Relaxed crystal structures

CaMg7Si8O24 (P1), relaxed in r2SCAN:
{"group": "P1", "cell": {"a": 5.233, "b": 8.861, "c": 9.451, "alpha": 89.68, "beta": 76.83, "gamma": 89.92}, "sites": [["Ca", "1a", -0.0006, 0.0016, -0.0025], ["Mg", "1a", 0.4361, 0.4761, 0.5145], ["Mg", "1a", 0.4447, 0.1156, 0.5124], ["Mg", "1a", 0.4901, 0.8053, 0.0118], ["Mg", "1a", 0.4939, 0.4549, 0.0145], ["Mg", "1a", 0.9409, 0.9511, 0.5115], ["Mg", "1a", 0.943, 0.3112, 0.5122], ["Mg", "1a", 0.9936, 0.6188, 0.0101], ["Si", "1a", 0.1603, 0.3033, 0.81], ["Si", "1a", 0.2168, 0.6239, 0.3068], ["Si", "1a", 0.2393, 0.1243, 0.2232], ["Si", "1a", 0.2845, 0.7949, 0.7095], ["Si", "1a", 0.6565, 0.1192, 0.8031], ["Si", "1a", 0.7166, 0.8035, 0.3048], ["Si", "1a", 0.7339, 0.3099, 0.221], ["Si", "1a", 0.782, 0.6218, 0.7103], ["O", "1a", 0.1035, 0.6594, 0.6563], ["O", "1a", 0.164, 0.1251, 0.3983], ["O", "1a", 0.1725, 0.4632, 0.3845], ["O", "1a", 0.2143, 0.792, 0.8852], ["O", "1a", 0.2147, 0.4477, 0.8981], ["O", "1a", 0.2169, 0.9459, 0.6309], ["O", "1a", 0.2245, 0.308, 0.6347], ["O", "1a", 0.2786, 0.6239, 0.1312], ["O", "1a", 0.2827, 0.9639, 0.1473], ["O", "1a", 0.3464, 0.17, 0.8596], ["O", "1a", 0.4705, 0.6863, 0.3697], ["O", "1a", 0.4909, 0.2362, 0.1569], ["O", "1a", 0.6043, 0.757, 0.6538], ["O", "1a", 0.6582, 0.3071, 0.396], ["O", "1a", 0.6757, 0.9645, 0.3821], ["O", "1a", 0.6894, 0.9613, 0.8757], ["O", "1a", 0.711, 0.6171, 0.8868], ["O", "1a", 0.7145, 0.4734, 0.631], ["O", "1a", 0.7303, 0.1243, 0.6279], ["O", "1a", 0.7636, 0.4683, 0.1392], ["O", "1a", 0.7765, 0.7982, 0.1299], ["O", "1a", 0.852, 0.2402, 0.8656], ["O", "1a", 0.9718, 0.7416, 0.3679], ["O", "1a", 0.9939, 0.2027, 0.1638]]}

Ca3MgO4 (Cmmm), relaxed in r2SCAN:
{"group": "Cmmm", "cell": {"a": 6.602, "b": 9.329, "c": 3.302}, "sites": [["Ca", "2a", 0, 0, 0], ["Ca", "4f", 0.25, 0.25, 0.5], ["Mg", "2b", 0.5, 0, 0], ["O", "4h", 0.2641, 0, 0.5], ["O", "4i", 0, 0.2577, 0]]}

Ca3MgO4 (R-3m), relaxed in r2SCAN:
{"group": "R-3m", "cell": {"a": 3.292, "c": 32.309}, "sites": [["Mg", "3a", 0, 0, 0], ["Ca", "3b", 0, 0, 0.5], ["Ca", "6c", 0, 0, 0.2538], ["O", "6c", 0, 0, 0.1231], ["O", "6c", 0, 0, 0.3695]]}

BaCaMgP2 (Cmc21), relaxed in r2SCAN:
{"group": "Cmc2_1", "cell": {"a": 4.351, "b": 17.347, "c": 7.029}, "sites": [["Ba", "4a", 0, 0.199, 0], ["Ca", "4a", 0, 0.0275, 0.2993], ["Mg", "4a", 0, 0.4082, 0.1349], ["P", "4a", 0, 0.1613, 0.5428], ["P", "4a", 0, 0.447, 0.5053]]}

BaCaMgP2 (P3m1), relaxed in r2SCAN:
{"group": "P3m1", "cell": {"a": 4.593, "c": 7.698}, "sites": [["Ba", "1a", 0, 0, 0], ["Mg", "1b", "1/3", "2/3", 0.6352], ["Ca", "1c", "2/3", "1/3", 0.3788], ["P", "1b", "1/3", "2/3", 0.2772], ["P", "1c", "2/3", "1/3", 0.7439]]}

SrCaMgP2 (P3m1), relaxed in r2SCAN:
{"group": "P3m1", "cell": {"a": 4.508, "c": 7.395}, "sites": [["Sr", "1a", 0, 0, 0], ["Mg", "1b", "1/3", "2/3", 0.6422], ["Ca", "1c", "2/3", "1/3", 0.3703], ["P", "1b", "1/3", "2/3", 0.259], ["P", "1c", "2/3", "1/3", 0.7514]]}
